Relaxed structures: amorphous SiO2/HfO2 with an oxide layer of 50% P and 50% Sn

Each slab has the added oxide between SiO2 below and HfO2 above. Learned potentials melted, quenched and relaxed it. DFT then relaxed only its middle, for up to 12 steps.

A slab (Hf24O114P4Si24Sn4), relaxed in r2SCAN:
170
Lattice="10.5 0 0 0 10.5 0 0 0 30" pbc="T T F"
O 4.976 3.59 5.413
O 7.311 4.863 5.465
O 5.118 6.359 5.473
O 6.064 8.851 5.525
O 5.819 0.955 5.614
O 8.28 0.032 5.746
O 8.697 2.614 5.719
O 0.345 1.408 5.792
O 3.318 1.573 5.891
Si 5.746 4.946 5.929
O 3.46 8.271 6.128
Si 4.845 2.131 6.165
O 9.864 5.05 6.223
Si 5.002 7.804 6.203
Si 6.719 10.214 6.15
Si 9.296 1.217 6.295
Si 8.514 4.124 6.277
Si 1.825 1.175 6.469
O 1.703 10.051 6.475
O 1.164 7.209 6.68
Si 2.095 8.552 6.955
Si 0.31 5.913 7.254
O 5.679 4.941 7.562
O 5.481 2.404 7.675
O 1.847 2.175 7.757
O 7.958 3.794 7.774
O 5.318 7.782 7.803
O 6.62 9.999 7.787
O 9.252 0.925 7.925
O 1.253 4.799 7.987
Si 6.4 3.652 8.246
O 9.771 6.56 8.28
O 2.117 8.838 8.554
Si 1.799 3.466 8.736
Si 5.643 9.071 8.736
O 8.858 8.914 8.954
O 4.357 10.012 9.054
Si 9.066 0.02 9.241
Si 9.536 7.535 9.543
O 3.163 3.875 9.572
Si 3.09 9.232 9.735
O 6.485 3.676 9.814
O 0.714 3.105 9.935
O 10.488 0.109 9.98
O 6.306 8.562 10.11
O 7.97 0.62 10.282
O 3.544 7.835 10.386
O 0.324 8.023 10.424
O 8.698 6.527 10.506
O 2.225 9.947 10.872
Si 0.648 9.535 10.981
Si 3.429 4.132 11.184
Si 6.373 3.71 11.404
Si 0.782 3.029 11.553
O 4.816 3.564 11.721
O 3.42 5.683 11.656
Si 6.324 8.666 11.736
Si 7.497 0.854 11.831
O 6.984 5.121 11.934
Si 3.709 7.233 11.861
O 7.066 2.399 12.014
O 2.28 3.379 11.997
Si 8.057 6.342 11.967
O 6.332 10.237 12.113
O 0.343 1.669 12.225
O 10.309 4.21 12.182
O 7.569 7.836 12.342
O 5.115 7.804 12.358
O 0.016 9.606 12.451
O 8.584 0.628 12.982
O 2.726 7.699 13.118
Si 10.206 0.534 13.19
O 9.046 5.986 13.221
O 2.204 10.255 13.529
P 10.107 4.9 13.571
O 0.844 5.657 13.992
P 2.761 9.038 14.102
O 9.575 3.895 14.575
O 4.202 9.221 14.634
O 4.41 5.497 14.704
O 10.416 0.811 14.753
O 4.584 2.177 14.814
O 2.447 3.718 14.864
Hf 2.564 6.067 15.073
O 2.059 8.349 15.332
O 9.176 8.954 15.337
P 3.34 2.744 15.547
O 7.792 1.828 15.988
O 2.627 1.428 16.085
Hf 9.114 0.268 16.154
O 6.614 4.092 16.398
O 8.95 5.802 16.367
Hf 5.82 2.056 16.452
Hf 8.614 3.906 16.494
Sn 5.256 5.579 16.49
O 3.857 7.085 16.557
Hf 8.598 7.729 16.695
Hf 3.876 9.061 16.662
O 5.258 0.102 16.817
O 4.064 3.378 16.814
O 1.869 5.43 16.814
O 6.615 7.08 16.992
O 7.696 9.758 17.278
O 0.94 3.172 17.486
O 10.253 0.779 17.83
Sn 1.693 1.163 17.808
P 1.32 4.581 17.949
O 9.679 8.249 18.23
O 2.612 9.801 18.158
O 8.76 3.15 18.334
O 5.733 1.864 18.535
O 0.103 5.333 18.451
O 4.927 5.606 18.512
O 4.922 8.675 18.513
Hf 6.382 10.303 18.653
Sn 6.284 7.04 19.024
O 2.338 4.462 19.093
O 7.637 5.706 19.445
O 2.453 1.698 19.516
O 7.949 0.551 19.736
Hf 9.4 1.876 19.75
O 7.253 8.632 19.7
O 2.5 7.235 19.949
Sn 4.305 2.022 19.978
Hf 3.511 8.853 19.998
Hf 9.235 9.06 19.965
Hf 9.413 5.442 20.054
Hf 3.646 5.566 20.083
O 4.884 0.127 20.431
O 10.42 0.171 20.484
O 10.142 3.622 20.597
O 4.778 3.807 20.575
O 4.96 7.233 20.578
O 10.049 7.259 20.609
O 3.765 1.966 22.186
O 9.016 1.962 22.185
O 3.768 5.459 22.181
O 9.015 5.464 22.181
O 3.765 8.976 22.178
O 9.014 8.975 22.177
O 1.04 1.964 22.384
O 6.291 1.961 22.375
O 1.038 5.462 22.378
O 6.289 5.457 22.381
O 1.038 8.966 22.374
O 6.287 8.961 22.378
Hf 5.172 0.212 22.667
Hf 10.422 0.214 22.669
Hf 5.172 3.708 22.672
Hf 10.424 3.711 22.672
Hf 5.178 7.21 22.668
Hf 10.425 7.214 22.665
Hf 2.509 1.963 23.772
Hf 7.755 1.959 23.767
Hf 2.51 5.462 23.763
Hf 7.76 5.458 23.766
Hf 2.509 8.966 23.762
Hf 7.76 8.963 23.763
O 3.798 0.214 24.14
O 9.047 0.211 24.142
O 3.8 3.713 24.144
O 9.048 3.713 24.14
O 3.802 7.215 24.133
O 9.052 7.215 24.134
O 1.356 0.211 24.196
O 6.605 0.212 24.192
O 1.359 3.715 24.198
O 6.608 3.707 24.197
O 1.363 7.214 24.186
O 6.613 7.209 24.193

A slab (Hf24O114P4Si24Sn4), relaxed in r2SCAN:
170
Lattice="10.5 0 0 0 10.5 0 0 0 31" pbc="T T F"
O 4.485 0.013 5.397
O 4.401 7.62 5.459
O 4.502 2.638 5.943
O 2.312 8.982 6.037
Si 3.951 9.093 5.995
O 3.802 5.15 6.139
Si 5.057 1.201 6.394
O 6.688 1.162 6.559
Si 4.222 6.594 6.74
O 2.048 3.235 6.771
Si 3.596 3.694 6.787
O 0.42 6.954 7.173
Si 1.615 8.083 7.246
O 8.996 0.065 7.446
O 10.227 4.294 7.396
O 5.656 6.439 7.482
O 4.698 9.013 7.459
O 8.428 6.353 7.672
O 2.917 7.122 7.655
Si 7.608 0.792 7.875
O 4.47 0.941 7.911
Si 0.862 3.185 7.871
Si 9.959 5.845 7.913
O 0.916 9.347 8.047
O 0.477 1.61 8.054
Si 10.395 0.1 8.308
O 4.059 3.789 8.335
Si 6.963 6.134 8.374
Si 5.059 10.08 8.607
O 8.03 2.126 8.746
O 6.933 4.547 8.665
O 6.671 10.283 8.774
O 1.39 3.783 9.298
Si 7.128 3.197 9.487
O 10.281 5.881 9.488
O 5.792 2.342 9.652
Si 4.357 3.054 9.765
O 6.824 7.035 9.761
O 10.069 0.033 9.871
O 4.348 9.835 10.01
Si 0.745 4.912 10.352
O 3.518 1.83 10.472
O 4.712 4.36 10.676
O 7.807 3.368 10.933
O 8.402 8.814 10.873
O 1.933 5.756 11.003
Si 3.682 0.325 11.122
Si 7.405 7.559 11.219
Si 9.34 10.082 11.213
O 2.172 10.312 11.406
O 10.305 4.519 11.644
O 8.748 0.965 11.842
O 8.131 6.167 11.772
Si 7.936 2.322 12.186
Si 4.411 4.619 12.237
O 10.38 9.498 12.302
O 3.148 3.61 12.419
O 1.988 7.887 12.442
O 6.45 8.231 12.387
O 4.463 0.073 12.521
Si 9.007 5.022 12.538
O 3.962 6.155 12.504
Si 2.357 6.342 12.466
Si 1.46 9.373 12.49
O 6.553 1.739 12.761
O 8.59 3.497 13.168
O 5.618 4.312 13.258
O 1.269 1.634 13.534
O 1.628 5.573 13.717
Sn 5.797 9.658 13.694
Sn 1.952 3.516 13.925
O 9.244 5.689 14.008
O 1.742 9.783 14.068
Sn 5.635 2.633 14.288
P 1.191 0.609 14.665
O 7.552 10.08 14.656
O 10.172 0.43 14.943
O 5.263 8.084 14.935
O 3.526 2.866 14.966
O 5.284 0.751 15.089
O 9.547 8.411 15.114
O 0.52 3.718 15.202
O 7.684 2.322 15.336
O 3.09 6.867 15.324
Si 8.993 9.883 15.41
Sn 8.483 6.82 15.522
Hf 9.119 3.806 15.665
O 7.376 5.122 15.774
O 1.945 0.897 15.924
P 4.374 7.35 15.973
Hf 1.335 6.024 16.113
O 5.567 3.322 16.184
O 9.847 5.817 16.496
O 5.09 6.027 16.508
Hf 6.882 0.995 16.591
Hf 3.596 1.948 16.821
Si 6.101 4.754 16.764
O 7.269 7.756 16.841
O 8.574 10.372 16.902
O 2.025 4.686 17.223
O 4.061 8.218 17.158
O 9.357 3.448 17.511
O 1.329 7.398 17.582
O 5.133 1.054 17.713
O 4.082 3.375 18.132
O 6.595 4.385 18.246
O 7.523 1.877 18.291
P 7.657 7.88 18.348
O 2.111 1.942 18.419
O 9.188 7.976 18.388
O 0.235 0.29 18.471
O 2.639 10.059 18.58
O 7.134 9.278 18.813
Hf 2.874 8.065 18.944
P 1.619 0.603 19.033
Hf 2.555 4.238 19.132
Hf 8.851 0.343 19.232
O 7.15 6.722 19.157
Hf 5.661 2.604 19.275
Hf 8.602 3.674 19.337
Hf 0.115 6.926 19.404
O 2.072 6.144 19.565
O 4.74 7.882 19.636
O 9.962 5.045 20.006
O 9.521 2.082 20.234
O 6.495 0.901 20.276
O 4.221 4.717 20.301
O 1.221 8.355 20.289
O 1.574 0.663 20.576
O 6.988 3.422 20.572
Hf 5.884 9.494 20.584
O 1.671 3.387 20.709
Hf 5.564 6.265 20.722
O 9.311 9.795 20.712
O 4.454 2.228 20.914
O 4.105 9.948 21.239
O 9.666 7.123 21.358
O 6.776 7.965 21.432
Hf 0.492 2.005 21.792
O 4.248 6.913 21.987
Hf 3.353 3.64 22.073
Hf 6.06 1.847 22.198
Hf 0.085 8.928 22.163
Hf 0.249 5.506 22.29
O 6.703 5.614 22.292
O 6.807 10.363 22.401
O 2.263 5.233 22.546
Hf 3.166 0.142 22.781
O 10.356 3.567 22.827
O 10.315 0.399 22.924
Hf 8.028 7.185 22.863
O 2.414 2.07 22.953
O 7.836 2.274 23.119
O 5.048 3.694 23.055
O 1.881 9.197 23.085
O 0.794 7.108 23.333
Hf 2.885 7.266 23.336
O 8.97 8.865 23.48
O 4.882 0.885 23.605
O 9.092 5.607 23.569
Hf 8.604 0.523 24.039
O 4.002 8.999 24.037
Hf 5.922 9.45 24.018
Hf 5.689 5.407 24.078
O 6.487 7.478 24.189
Hf 8.728 3.65 24.254
O 3.935 6.139 24.581
O 7.074 4.409 25.052
O 9.327 1.994 25.158
O 7.162 10.331 25.209

A slab (Hf24O114P4Si24Sn4), relaxed in r2SCAN:
170
Lattice="10.5 0 0 0 10.5 0 0 0 30" pbc="T T F"
O 0.985 2.749 5.222
O 1.237 5.369 5.349
O 4.037 5.784 5.42
O 2.121 0.061 5.596
O 10.129 0.573 5.597
O 2.299 7.861 5.574
O 9.185 4.072 5.805
Si 1.067 1.28 5.931
Si 0.334 4.105 5.919
O 6.572 4.59 5.908
Si 2.515 6.272 5.897
O 8.583 8.67 5.901
O 7.373 2.01 5.984
O 6.233 7.219 5.968
Si 5.492 5.781 6.234
Si 7.741 3.559 6.436
O 6.373 9.893 6.441
Si 1.964 9.177 6.471
Si 9.562 9.841 6.509
Si 7.108 8.425 6.6
Si 7.122 0.737 6.999
O 0.416 9.106 7.021
O 8.574 0.166 7.526
O 1.441 1.63 7.5
O 0.587 4.054 7.52
O 2.531 6.176 7.514
O 5.068 5.57 7.794
O 2.905 9.26 7.797
O 7.752 3.458 8.091
O 3.155 3.699 8.065
Si 1.657 3.068 8.236
O 7.347 8.009 8.16
O 6.284 1.317 8.256
Si 3.575 5.255 8.349
Si 6.86 2.588 9.149
Si 2.347 8.956 9.309
O 9.289 6.747 9.418
O 1.384 7.64 9.351
Si 7.722 7.204 9.501
O 1.333 2.96 9.815
O 5.753 3.545 9.857
O 4.003 5.545 9.901
O 6.748 5.976 9.912
O 1.385 10.112 10.018
O 3.738 8.776 10.116
O 7.805 2.02 10.312
Si 0.118 7.179 10.252
Si 5.503 5.056 10.432
O 7.592 8.329 10.611
O 0.604 5.96 11.175
O 10.214 8.461 11.174
Si 0.277 9.957 11.22
O 9.642 0.583 11.349
Si 1.634 3.157 11.394
Si 8.143 1.185 11.645
O 2.862 4.105 11.719
Si 3.979 8.587 11.713
O 2.13 1.641 11.879
O 7.104 10.475 11.892
Si 7.056 8.879 12.001
O 5.408 5.161 12.077
O 0.292 3.66 12.197
O 3.016 7.423 12.197
O 5.516 8.4 12.151
O 3.568 10.106 12.271
Si 0.219 5.263 12.603
O 1.109 10.044 12.658
P 2.373 0.416 12.779
O 7.95 2.109 12.953
Sn 3.288 5.598 12.966
O 9.32 5.963 13.032
O 8.039 8.341 13.161
O 5.306 1.88 13.627
O 1.382 5.54 13.707
Si 8.707 7.133 14.011
Sn 6.096 5.395 14.094
O 2.596 0.806 14.203
Si 6.831 2.171 14.163
O 4.518 6.446 14.302
O 3.376 4.131 14.515
O 6.774 3.717 14.703
O 7.514 6.465 14.839
Sn 3.844 2.251 14.913
O 9.844 7.75 15.003
O 7.262 1.203 15.366
O 10.131 4.328 15.414
Hf 1.77 4.572 15.916
O 2.211 2.526 16.164
O 1.276 6.621 16.187
P 10.472 7.349 16.415
O 4.67 1.534 16.555
P 9.595 4.618 16.827
O 9.457 6.217 16.907
Sn 6.46 0.625 17.094
O 10.477 8.56 17.29
O 2.993 9.734 17.257
O 8.348 4.033 17.389
O 3.06 4.874 17.456
O 0.395 4.231 17.617
O 5.748 9.373 17.642
O 8.13 10.104 17.595
Hf 2.88 1.084 17.651
Hf 9.836 10.361 18.534
O 6.438 1.831 18.719
O 2.789 7.348 18.749
Hf 4.036 8.887 18.801
O 1.22 0.871 18.864
O 9.41 1.904 18.871
O 2.635 2.965 18.943
P 3.064 4.481 18.95
O 8.531 7.104 19.027
O 5.588 7.378 19.134
Hf 7.28 8.635 19.174
O 3.944 0.556 19.269
Hf 0.513 3.021 19.502
Hf 7.836 3.143 19.51
O 4.402 4.701 19.609
O 1.89 5.049 19.798
O 9.008 9.598 19.988
O 9.586 4.252 20.106
O 7.131 4.857 20.252
O 5.935 9.709 20.311
O 2.463 9.246 20.437
Hf 2.088 7.148 20.535
Hf 5.611 1.056 20.669
Hf 5.608 6.136 20.68
Hf 8.931 6.161 20.671
Hf 2.289 0.688 20.805
O 7.244 2.162 21.139
O 0.173 7.138 21.134
O 0.745 2.032 21.162
O 7.269 7.303 21.228
O 3.848 1.854 21.308
O 3.918 7.114 21.29
O 2.087 0.749 22.886
O 5.596 0.752 22.884
O 9.098 0.752 22.88
O 2.085 6.001 22.888
O 5.595 6.006 22.884
O 9.092 6.005 22.89
O 2.09 3.273 23.086
O 5.593 3.277 23.076
O 9.091 3.279 23.078
O 2.1 8.526 23.083
O 5.599 8.529 23.075
O 9.102 8.527 23.083
Hf 0.339 2.159 23.369
Hf 3.843 2.161 23.371
Hf 7.344 2.161 23.365
Hf 0.349 7.409 23.376
Hf 3.849 7.412 23.37
Hf 7.349 7.412 23.37
Hf 2.091 4.744 24.471
Hf 5.594 4.746 24.465
Hf 9.091 4.745 24.471
Hf 2.1 9.995 24.471
Hf 5.602 9.994 24.466
Hf 9.102 9.997 24.467
O 0.344 0.784 24.841
O 3.846 0.786 24.84
O 7.353 0.786 24.835
O 0.343 6.034 24.848
O 3.841 6.036 24.837
O 7.34 6.038 24.843
O 0.337 3.593 24.898
O 3.845 3.597 24.896
O 7.341 3.595 24.894
O 0.354 8.842 24.903
O 3.855 8.845 24.898
O 7.349 8.845 24.896

A slab (Hf24O114P4Si24Sn4), relaxed in r2SCAN:
170
Lattice="10.5 0 0 0 10.5 0 0 0 30" pbc="T T F"
O 5.09 1.649 5.309
O 2.459 2.173 5.325
O 3.092 10.142 5.292
O 7.808 2.2 5.574
O 2.63 7.328 5.599
Si 3.602 1.123 5.795
O 6.095 4.151 5.836
O 10.441 2.784 5.889
Si 6.279 2.517 6.026
O 2.141 4.635 5.983
O 0.182 6.115 6.045
O 9.418 0.23 6.053
Si 3.26 8.761 6.142
Si 1.507 3.139 6.222
Si 9.194 1.832 6.351
Si 1.749 6.162 6.375
O 4.846 8.746 6.366
O 8.343 5.433 6.482
O 9.32 8.074 6.609
Si 6.777 5.261 6.826
O 6.265 6.781 6.782
O 7.219 9.412 6.904
Si 9.443 6.507 6.981
Si 8.832 9.543 7.005
Si 6.088 8.315 7.272
O 3.617 1.126 7.426
O 6.202 2.205 7.625
O 2.619 8.9 7.62
O 1.699 2.822 7.817
O 8.988 1.961 7.976
O 1.749 6.509 7.982
O 6.53 4.688 8.326
Si 3.077 2.262 8.453
O 9.324 9.931 8.504
O 4.138 3.494 8.553
O 9.465 6.393 8.612
Si 5.746 3.326 8.703
Si 2.61 7.685 8.694
O 5.972 8.357 8.905
O 3.969 6.852 9.008
Si 8.825 0.846 9.148
O 7.335 0.627 9.785
O 2.446 1.561 9.753
Si 5.135 7.494 9.983
Si 9.992 5.789 10.056
O 2.161 8.381 10.088
O 6.227 2.934 10.196
O 9.765 1.319 10.349
O 0.563 4.599 10.388
O 4.703 0.893 10.513
Si 6.214 1.379 10.677
O 8.539 5.361 10.672
O 6.081 6.435 10.788
O 0.014 7.128 10.813
Si 3.23 1.297 11.139
O 4.475 8.389 11.167
Si 7.551 6.347 11.451
Si 2.908 8.785 11.49
O 8.158 7.856 11.612
O 10.322 9.644 11.691
Si 10.153 0.768 11.808
O 2.763 10.377 11.805
O 3.102 2.725 11.925
Si 9.777 8.121 11.855
Sn 1.274 3.7 12.065
O 6.454 1.199 12.258
O 0.754 1.8 12.355
O 2.438 7.936 12.783
O 8.958 0.915 12.868
O 7.478 5.611 12.955
O 9.762 4.379 13.069
Si 7.588 1.555 13.312
O 1.909 5.083 13.339
O 10.066 7.548 13.324
O 7.559 3.183 13.357
P 8.378 4.485 13.619
Sn 1.266 6.831 13.997
Sn 4.836 6.664 14.121
O 7.327 0.928 14.757
O 4.45 8.736 14.816
O 8.286 4.728 15.114
O 2.989 6.93 15.421
O 7.193 8.88 15.497
Si 7.951 10.284 15.713
O 0.462 7.309 15.754
O 5.911 6.198 15.861
O 9.529 10.117 15.892
P 3.546 8.308 15.968
O 2.427 9.264 16.455
O 6.07 2.662 16.661
Hf 7.231 4.474 16.853
Hf 6.514 7.809 16.987
Hf 0.009 8.707 16.992
O 7.271 0.394 17.166
O 4.431 8.134 17.221
O 4.758 0.519 17.303
P 6.01 1.357 17.42
O 8.683 3.358 17.527
O 7.752 6.333 17.619
O 8.525 8.679 17.863
O 3.566 2.82 17.972
Hf 3.002 10.278 18.395
O 0.942 9.787 18.505
O 4.522 5.127 18.626
O 0.138 7.415 18.675
O 1.87 1.373 18.839
O 6.406 1.608 18.919
P 3.567 3.973 18.945
O 6.861 4.418 18.946
O 2.177 4.568 19.132
O 6.324 8.505 19.052
Hf 8.639 6.983 19.328
Hf 8.008 10.039 19.387
O 9.182 1.142 19.541
Sn 8.412 3.218 19.487
O 9.53 5.244 19.622
O 3.018 8.62 19.616
O 4.255 0.172 20.03
O 4.285 3.408 20.312
Hf 0.968 8.43 20.268
O 9.237 8.796 20.332
Hf 0.599 1.479 20.467
Hf 0.743 4.79 20.544
Hf 5.763 5.134 20.485
Hf 4.948 8.584 20.53
Hf 5.385 1.625 20.685
O 9.901 3.16 20.763
O 4.598 6.711 20.764
O 7.29 6.474 20.882
O 6.929 3.098 21.049
O 1.467 6.637 21.04
O 6.705 10.305 20.977
O 1.757 3.037 21.085
O 1.454 10.247 21.074
O 0.489 1.423 22.656
O 5.739 1.418 22.667
O 0.484 4.919 22.656
O 5.734 4.913 22.669
O 0.486 8.42 22.657
O 5.736 8.409 22.669
O 3.018 1.418 22.851
O 8.267 1.416 22.861
O 3.014 4.922 22.854
O 8.261 4.913 22.869
O 3.016 8.42 22.853
O 8.264 8.415 22.864
Hf 1.901 3.169 23.135
Hf 1.9 6.67 23.137
Hf 1.901 10.17 23.137
Hf 7.15 3.163 23.156
Hf 7.15 6.664 23.155
Hf 7.153 10.165 23.151
Hf 4.484 1.416 24.248
Hf 9.742 1.417 24.246
Hf 4.483 4.917 24.25
Hf 9.742 4.914 24.248
Hf 4.483 8.416 24.25
Hf 9.74 8.416 24.247
O 0.537 3.169 24.613
O 5.78 3.163 24.628
O 0.536 6.667 24.614
O 5.781 6.662 24.628
O 0.535 10.172 24.612
O 5.779 10.166 24.619
O 3.337 3.169 24.664
O 8.594 3.163 24.681
O 3.337 6.67 24.669
O 8.596 6.667 24.677
O 3.337 10.168 24.672
O 8.594 10.167 24.678

A slab (Hf24O114P4Si24Sn4), relaxed in r2SCAN:
170
Lattice="10.5 0 0 0 10.5 0 0 0 30" pbc="T T F"
O 4.387 8.602 5.347
O 2.157 7.042 5.487
O 7.006 9.18 5.512
O 1.742 9.541 5.565
O 4.971 0.527 5.757
O 9.665 8.575 5.774
Si 2.89 8.423 5.922
Si 5.517 9.542 6.064
O 5.868 2.868 6.201
O 2.182 4.626 6.226
O 10.315 5.756 6.167
O 10.125 0.453 6.294
O 7.888 6.806 6.27
Si 8.16 8.385 6.346
O 8.047 4.34 6.371
Si 0.329 9.527 6.384
O 3.144 2.26 6.51
Si 1.388 6 6.464
Si 4.702 1.822 6.668
O 0.4 2.81 6.685
Si 8.85 5.644 6.835
Si 1.938 3.24 6.989
Si 7.188 3.207 7.093
O 8.286 2.009 7.249
Si 9.874 1.693 7.266
O 3.113 8.473 7.539
O 5.635 9.435 7.677
O 8.072 8.752 7.94
O 0.643 9.047 7.922
O 1.496 6.551 7.996
O 4.987 1.571 8.261
O 8.966 5.626 8.459
Si 1.843 8.073 8.463
O 1.97 3.516 8.574
O 6.578 3.609 8.563
O 10.328 1.296 8.751
Si 6.776 9.222 8.804
O 4.38 4.305 8.914
Si 5.231 2.935 9.152
O 6.35 7.726 9.488
Sn 5.45 5.979 9.591
O 6.434 10.327 9.836
Si 1.777 4.351 9.99
O 0.681 5.55 9.953
Si 9.581 5.661 9.991
O 2.372 8.238 9.983
Si 9.431 0.905 10.136
O 7.964 1.642 10.168
O 9.232 9.793 10.376
O 5.487 2.323 10.619
O 3.025 5.017 10.748
O 9.177 7.081 10.695
Si 6.567 1.119 10.802
O 9.194 4.261 10.765
O 1.207 3.292 11.034
Si 8.955 8.535 11.442
O 4.6 8.997 11.441
O 9.999 1.629 11.45
O 5.3 5.801 11.52
Si 3.047 8.45 11.493
Si 10.207 3.237 11.613
O 7.39 8.564 11.929
Si 3.754 5.595 12.093
O 6.333 0.398 12.219
O 3.078 7.052 12.265
Si 5.971 9.298 12.314
O 2.047 9.402 12.305
O 10.002 8.759 12.647
O 10.154 3.701 13.121
O 3.608 4.805 13.436
Si 0.834 9.344 13.402
O 0.637 0.482 13.682
O 5.573 2.647 13.838
O 5.527 8.853 13.83
O 2.511 2.183 13.961
P 1.395 1.424 14.649
Sn 4.016 3.399 14.746
Si 9.84 3.561 14.696
O 1.2 8.598 14.76
O 6.558 0.287 14.902
O 8.37 3.001 14.907
P 5.801 9.516 15.235
O 0.363 2.376 15.258
Hf 6.645 2.231 15.421
O 10.238 4.903 15.44
O 1.93 0.563 15.786
O 5.887 4.29 15.833
O 4.481 9.749 15.965
O 9.43 9.765 15.975
O 6.7 8.629 16.072
O 2.845 4.208 16.171
O 4.603 1.998 16.251
O 7.858 5.65 16.569
Sn 0.659 9.142 16.638
P 6.471 5.171 16.959
Hf 3.508 0.625 17.194
O 7.635 1.215 17.184
Hf 9.813 5.561 17.246
O 5.535 6.323 17.277
Sn 8.022 9.637 17.361
O 0.131 7.434 17.499
P 2.432 3.893 17.607
O 2.266 2.319 17.865
O 1.113 4.581 17.901
O 2.054 9.803 17.913
O 9.131 3.933 18.212
O 6.577 4.198 18.19
O 7.996 7.798 18.3
O 6.325 9.705 18.622
O 9.796 9.817 18.635
O 3.437 4.168 18.721
Hf 8.033 2.291 18.814
Hf 5.588 7.7 18.802
O 3.683 8.062 18.759
O 3.968 0.676 19.241
O 9.973 2.1 19.548
O 9.927 5.956 19.509
Hf 9.628 7.888 19.547
O 6.171 2.128 19.582
Hf 2.824 9.458 19.943
Hf 2.864 2.459 20.008
O 5.869 6.228 20.029
Hf 10.034 4.103 20.12
O 8.085 0.708 20.244
Hf 6.111 4.325 20.233
Hf 6.131 0.24 20.314
O 1.646 0.799 20.337
Hf 10.158 0.285 20.386
O 0.924 8.767 20.57
O 8.07 3.698 20.676
O 4.761 9.099 20.743
O 1.335 3.517 20.755
O 8.377 8.649 20.819
O 4.478 3.353 20.85
O 2.907 4.79 22.389
O 6.409 4.787 22.388
O 9.907 4.789 22.387
O 2.914 10.035 22.384
O 6.408 10.039 22.386
O 9.915 10.04 22.383
O 2.91 2.262 22.575
O 6.405 2.261 22.579
O 9.908 2.264 22.581
O 2.908 7.511 22.585
O 6.412 7.509 22.576
O 9.904 7.513 22.582
Hf 1.159 3.379 22.867
Hf 4.657 3.381 22.869
Hf 8.156 3.379 22.87
Hf 1.157 8.627 22.867
Hf 4.661 8.627 22.868
Hf 8.157 8.629 22.867
Hf 2.91 0.791 23.966
Hf 6.407 0.793 23.97
Hf 9.909 0.791 23.968
Hf 2.905 6.041 23.974
Hf 6.408 6.043 23.971
Hf 9.903 6.041 23.973
O 1.155 4.745 24.343
O 4.655 4.749 24.344
O 8.156 4.749 24.343
O 1.162 9.996 24.338
O 4.662 9.998 24.341
O 8.162 10.002 24.335
O 1.162 1.937 24.391
O 4.656 1.942 24.397
O 8.156 1.942 24.396
O 1.152 7.188 24.397
O 4.661 7.19 24.395
O 8.154 7.193 24.402
